Relaxed surfaces of Sr3Lu4O9 (R32)

Miller indices refer to the conventional cell with roughly a = 5.8 Å, c = 24.5 Å. A slab's termination, or an adsorbate's site, needn't be the most stable one. Unless it was free, the lattice is the bulk crystal's, which may come from another functional.

A (11-26) slab (32 Lu, 72 O and 24 Sr atoms), relaxed in r2SCAN with the first 27 atoms held:
128
Lattice="10.1589 0 0 3.3863 10.1016 0 0 0 34.5855" pbc="T T F"
Lu 3.386 8.948 15.365
O 12.286 7.106 15.462
O 8.101 7.037 15.559
O 8.466 0.169 15.708
O 10.228 3.502 15.717
Lu 8.466 4.717 15.949
Sr 6.773 9.987 16.106
O 2.953 3.135 16.232
O 7.137 3.066 16.329
Lu 11.852 5.155 16.262
Lu 6.773 0.924 16.846
Sr 10.159 1.491 17.251
O 10.09 5.77 17.335
Sr 5.079 6.678 17.348
O 3.81 8.994 17.498
O 9.735 8.994 17.498
O 7.206 5.403 17.849
Lu 8.466 7.245 17.753
O 3.021 5.334 17.946
O 5.148 1.799 18.105
O 6.773 8.567 18.096
Lu 3.386 3.014 18.337
Sr 11.852 8.284 18.493
O 8.032 1.432 18.62
Lu 6.773 3.452 18.65
O 2.058 1.363 18.717
Lu 5.079 9.323 19.234
O 6.599 4.871 7.6
Sr 1.659 3.302 7.763
O 10.641 5.617 7.835
O 5.122 9.359 7.861
O 3.785 2.046 8.027
Sr 5.647 7.058 8.098
Sr 9.945 7.844 8.087
O 9.799 2.045 8.387
Lu 4.988 3.804 8.351
O 3.619 5.313 8.406
Sr 8.684 4.396 8.554
Lu 3.391 10.032 8.815
Lu 3.326 0.215 9.03
O 7.676 8.255 8.971
O 12.291 8.266 9.024
Lu 12.075 6.061 9.447
O 1.585 0.665 10.214
O 1.346 3.994 10.164
O 5.503 3.658 10.332
Sr 6.831 1.537 10.446
O 10.17 7.16 10.404
O 4.741 0.293 10.741
O 8.979 0.409 10.743
Lu 10.231 2.286 10.662
O 8.5 3.557 10.862
Lu 8.382 8.152 11.088
Lu 11.815 8.527 11.428
Sr 3.375 3.742 11.613
O 2.464 6.393 11.559
O 7.584 6.353 11.826
Lu 6.781 4.357 11.967
Sr 10.123 5.156 12.219
O 10.007 9.029 12.496
Sr 5.012 10.063 12.579
O 6.411 2.253 12.736
O 10.598 2.404 12.733
Lu 5.029 0.545 12.972
O 5.079 5.202 13.141
O 3.018 8.657 13.141
O 7.111 8.835 13.065
O 3.418 1.938 13.308
Lu 3.335 6.465 13.555
Sr 8.502 1.977 13.945
O 7.936 4.626 13.901
O 2.064 4.765 13.95
Lu 6.787 6.852 13.862
Lu 1.713 2.649 14.456
Sr 5.113 3.229 14.83
O 4.991 7.418 14.946
Sr 10.178 8.41 14.933
O 1.264 0.595 15.091
O 5.494 0.589 15.101
Sr 8.436 9.896 19.577
O 5.009 4.047 19.711
Sr 10.111 4.969 19.705
O 8.819 7.217 19.918
O 4.671 7.273 19.883
O 2.027 3.727 20.092
Lu 3.372 5.51 20.132
O 8.045 3.637 20.437
O 0.036 0.041 20.458
O 11.844 6.825 20.497
Lu 8.451 1.255 20.742
O 2.986 0.017 20.996
Lu 1.625 1.843 21.042
Sr 6.667 6.374 20.985
O 10.416 9.763 21.018
Lu 10.14 7.554 21.596
Sr 5.091 3.172 22.082
Sr 3.447 8.074 22.063
O 10.003 2.212 22.178
O 3.97 5.46 22.22
O 9.795 5.541 22.394
Lu 8.555 3.784 22.602
O 7.285 1.973 22.727
O 2.744 2.608 22.705
O 8.56 8.413 22.897
Lu 6.805 9.597 22.971
O 6.808 4.979 23.051
O 5.628 7.85 23.209
O 11.445 8.3 23.241
Lu 10.043 10.078 23.268
Sr 1.852 5.02 23.36
O 4.838 0.977 23.889
Lu 5.077 5.692 24.166
Sr 8.266 6.572 24.458
O 2.128 0.241 24.598
Sr 9.956 1.243 24.717
Lu 3.165 2.177 24.653
O 3.362 6.992 24.654
O 4.625 3.72 24.826
O 8.775 3.721 25.048
O 7.584 0.193 25.155
Sr 6.631 2.485 25.182
Lu 11.823 8.186 25.326
O 1.451 3.271 25.441
Lu 4.94 8.382 25.36
O 10.528 6.332 25.668
O 6.219 6.728 25.722
O 3.253 9.318 26.142
Lu 10.231 4.434 26.271

A (10-17) slab (16 Lu, 36 O and 12 Sr atoms), relaxed in r2SCAN with the first 26 atoms held:
64
Lattice="5.8652 0 0 -2.9326 14.426 0 0 0 26.9255" pbc="T T F"
O 3.449 6.183 11.672
Sr 2.933 12.427 11.704
Lu 2.933 8.271 11.753
Lu 2.933 4.025 11.932
Sr 0 1.907 12.015
O 2.444 1.907 12.015
Lu 0 14.214 12.098
Sr 0 5.813 12.325
Lu 0 9.969 12.276
O 0.517 12.057 12.358
O 1.148 7.986 12.924
O 4.643 3.646 13.222
O -1.665 8.721 13.434
O -1.665 13.691 13.492
O 1.71 4.341 13.704
O 4.081 0 14.002
Sr 2.933 2.174 14.6
O 0.517 10.356 14.568
Lu 0 12.444 14.649
Lu 0 8.198 14.828
O -0.488 6.08 14.911
Sr 2.933 6.08 14.911
Lu 0 3.962 14.993
Sr 2.933 9.986 15.221
Lu 2.933 14.142 15.172
O 0.517 1.804 15.253
Sr -0.498 7.563 7.928
O 4.288 5.419 7.969
O -0.874 10.012 8.131
O 1.089 5.875 8.363
O 0.422 1.886 8.589
Lu -0.088 4.114 8.83
O 2.49 12.17 8.969
Lu -2.885 14.256 9.102
Lu 3.208 10.041 9.171
Lu 2.862 5.79 9.392
Sr 2.739 1.905 9.504
O 3.314 7.911 9.509
Sr 0.152 11.65 9.475
O 4.126 3.712 10.141
O -1.19 13.917 10.223
O 1.238 4.228 10.574
O 4.661 0.129 10.729
O 1.512 9.843 10.781
O -1.641 10.391 11.013
O -1.641 12.021 15.912
O 1.512 12.57 16.144
O 1.728 7.858 16.196
O 4.17 3.759 16.352
O -1.19 8.495 16.702
O 1.193 4.274 16.784
O 0.381 0.075 17.416
Sr -0.194 6.081 17.422
Lu -0.07 2.196 17.533
Sr 0.152 10.762 17.451
Lu 2.98 8.157 17.823
Lu 3.208 12.372 17.755
O 2.49 10.243 17.956
Lu 2.844 3.873 18.095
O 3.355 6.101 18.337
O 4.022 2.111 18.562
O -0.874 12.401 18.795
Sr 2.435 0.423 18.997
O 1.356 2.568 18.956

A (11-29) slab (24 Lu, 54 O and 18 Sr atoms), relaxed in r2SCAN with the first 35 atoms held:
96
Lattice="10.1589 0 0 -1.6931 12.0434 0 0 0 27.4484" pbc="T T F"
O 5.148 2.812 11.705
O -0.069 6.856 11.738
Sr 5.079 7.744 11.931
O 8.032 2.35 12.137
O 2.058 2.263 12.218
Lu 3.386 3.956 12.174
O 7.206 6.395 12.169
Lu 1.693 0.061 12.301
O 3.021 6.308 12.251
Lu 8.466 8.219 12.44
O -0.424 9.983 12.537
O 3.81 9.983 12.537
Lu 6.773 4.324 12.567
Sr 5.079 0.536 12.809
O 6.773 9.447 13.038
Sr 1.693 9.091 13.372
O 0.069 0.669 13.708
O 5.011 4.714 13.74
Sr 0 5.602 13.934
O 2.953 0.208 14.14
O 7.137 0.121 14.221
Lu 8.466 1.814 14.176
O 2.127 4.252 14.172
O 8.101 4.165 14.253
Lu 5.079 9.962 14.303
Lu 3.386 6.077 14.442
O 4.656 7.841 14.54
O 8.889 7.841 14.54
Lu 1.693 2.182 14.569
Sr 8.466 10.437 14.812
O 1.693 7.305 15.041
Sr 6.773 6.948 15.374
O -0.069 2.572 15.743
O 3.455 10.57 15.711
Sr 5.079 3.459 15.936
O 5.177 7.474 7.508
Sr 6.578 0.023 7.942
O 7.225 10.76 8.099
Sr 5.847 5.138 8.177
O 3.164 10.377 8.215
O 1.339 2.206 8.347
Lu 3.462 8.239 8.324
O 2.317 6.383 8.403
O 7.657 6.636 8.38
Lu 10.059 0.531 8.466
O 5.491 2.331 8.466
Lu 1.569 4.371 8.458
Lu 6.748 8.593 8.527
O 8.488 1.597 9.078
Sr 3.453 1.73 9.627
O 0.084 4.935 9.747
O 5.043 8.954 9.842
Sr 0.019 9.8 10.007
O 2.777 4.216 10.133
Lu 6.751 2.294 10.188
Lu 8.444 6.1 10.198
O 7.117 4.436 10.267
O 2.115 8.539 10.279
O 8.085 8.605 10.299
O 0.485 0.047 10.401
O 6.317 0.102 10.446
Lu 3.357 10.404 10.424
Lu 1.702 6.479 10.604
Sr -0.078 2.671 10.86
O 1.676 11.631 11.004
Sr 6.743 11.043 11.159
O 7.21 2.137 16.146
O 6.358 10.094 16.128
O 0.302 10.081 16.182
Lu 1.743 11.776 16.194
O 2.922 2.231 16.308
Lu 0.026 7.796 16.315
Lu 6.738 0.021 16.476
Lu 8.475 3.84 16.496
O -0.425 5.669 16.616
O 3.767 5.671 16.629
Sr 3.35 8.361 16.952
Sr 1.596 4.352 17.123
O 6.731 5.237 17.09
O 5.009 0.871 17.354
O 8.461 8.333 17.623
O 1.211 8.183 18.137
Lu 5.066 5.684 18.222
Lu 6.792 9.671 18.169
O 0.762 11.962 18.214
O 6.063 11.945 18.305
Lu 3.318 1.911 18.422
O 5.444 7.813 18.377
Lu -0.004 9.972 18.356
Sr -0.049 1.067 18.535
O 8.577 3.542 18.599
O 4.761 3.591 18.706
Sr 8.58 6.097 18.675
Sr 6.73 2.109 18.864
O 1.557 2.813 18.874
O 8.39 10.663 19.159

A (1 2 -3 11) slab (28 Lu, 63 O and 21 Sr atoms), relaxed in r2SCAN with the first 44 atoms held:
112
Lattice="12.1618 0 0 -5.0903 13.813 0 0 0 25.3653" pbc="T T F"
Sr 5.481 4.665 10.751
O 3.087 5.787 10.805
O 0.486 8.517 10.781
O 8.528 8.743 10.903
Lu -1.644 9.558 10.995
O -2.276 11.616 11.019
O 9.074 2.389 11.236
O -1.787 5.038 11.293
Lu -3.852 13.179 11.27
Sr 3.676 8.08 11.413
Lu -0.958 2.981 11.556
O -0.213 0.94 11.656
O 1.083 3.7 11.778
Lu 8.996 6.602 11.831
O 6.617 6.674 11.788
Sr 1.871 11.494 12.076
O 6.991 0.206 12.24
Sr 6.895 10.168 12.209
O 4.501 11.289 12.264
O 2.87 0.432 12.361
Lu 4.861 1.247 12.454
O 4.229 3.305 12.478
Lu 2.653 4.868 12.729
O -1.674 7.891 12.694
O -0.373 10.541 12.752
Sr 5.09 13.582 12.872
Lu 0.456 8.483 13.015
O 1.201 6.442 13.114
O 2.497 9.202 13.237
O -4.131 12.176 13.247
Lu -1.751 12.104 13.29
Sr 8.376 3.183 13.534
Sr 1.238 1.857 13.668
O 11.006 2.978 13.722
O 8.405 5.708 13.698
O 4.285 5.934 13.82
Lu 6.275 6.749 13.912
O 5.643 8.807 13.936
O 6.132 2.23 14.21
Lu 4.067 10.37 14.187
O -0.259 13.393 14.153
Sr -0.567 5.271 14.33
Lu 6.961 0.172 14.473
O 2.616 11.944 14.573
Sr 4.72 8.877 7.751
Sr -2.576 7.6 7.9
O 7.523 8.657 7.933
O 4.394 11.292 7.872
O 0.63 11.437 8.191
O 6.787 0.486 8.271
O 2.506 7.984 8.316
Lu 2.534 12.3 8.294
Lu 5.608 2.286 8.508
O 4.078 3.718 8.676
O 1.27 4.948 8.681
Lu 3.141 5.834 8.67
O 5.204 6.607 8.907
O -1.434 9.376 8.878
Sr -3.912 10.67 8.918
Lu 1.044 9.438 8.96
O 1.73 0.108 9.238
Sr 11.235 0.461 9.162
O 10.95 2.856 9.312
Sr -0.995 12.988 9.292
O 7.183 3.213 9.43
Sr 1.908 2.823 9.549
O 8.614 6.116 9.516
Lu 9.195 3.997 9.676
Lu 6.862 7.581 9.724
O 2.554 10.679 9.931
O 3.882 13.341 9.889
Lu 4.718 11.258 10.084
O 5.51 9.259 10.167
O 5.189 1.281 10.304
O 6.758 11.975 10.312
Lu 7.61 1.061 10.396
Sr 0.433 5.993 10.604
O 9.038 0.903 14.678
Lu 4.718 3.821 14.676
O 2.309 3.894 14.653
Sr 2.743 7.422 15.198
O 0.354 8.427 15.235
Sr -2.588 8.752 15.166
O -2.148 11.26 15.198
O 0.02 0.462 15.317
O 5.702 11.45 15.256
O 6.387 4.872 15.438
Lu -4.428 12.156 15.36
Sr 0.52 10.892 15.619
Lu 10.458 2.087 15.727
O 7.375 7.561 15.691
Lu 8.397 5.645 15.823
O -1.789 6.459 16.028
Lu 6.134 9.308 16.05
O 8.967 3.582 16.054
O 4 9.297 16.167
Sr 4.253 0.251 16.583
O 6.759 0.393 16.581
O 4.115 3.023 16.642
O 7.911 10.328 16.576
Sr 3.912 12.872 16.63
Lu 2.123 4.009 16.686
Sr 6.802 2.709 16.811
O 0.461 2.793 16.844
O 1.431 6.013 16.807
Lu -0.246 7.45 16.955
O -3.315 13.071 17.23
Lu 0.341 0.783 17.377
O -1.43 9.117 17.383
Lu -2.273 11.073 17.418
O 10.447 0.735 17.478
O -0.445 11.987 17.453
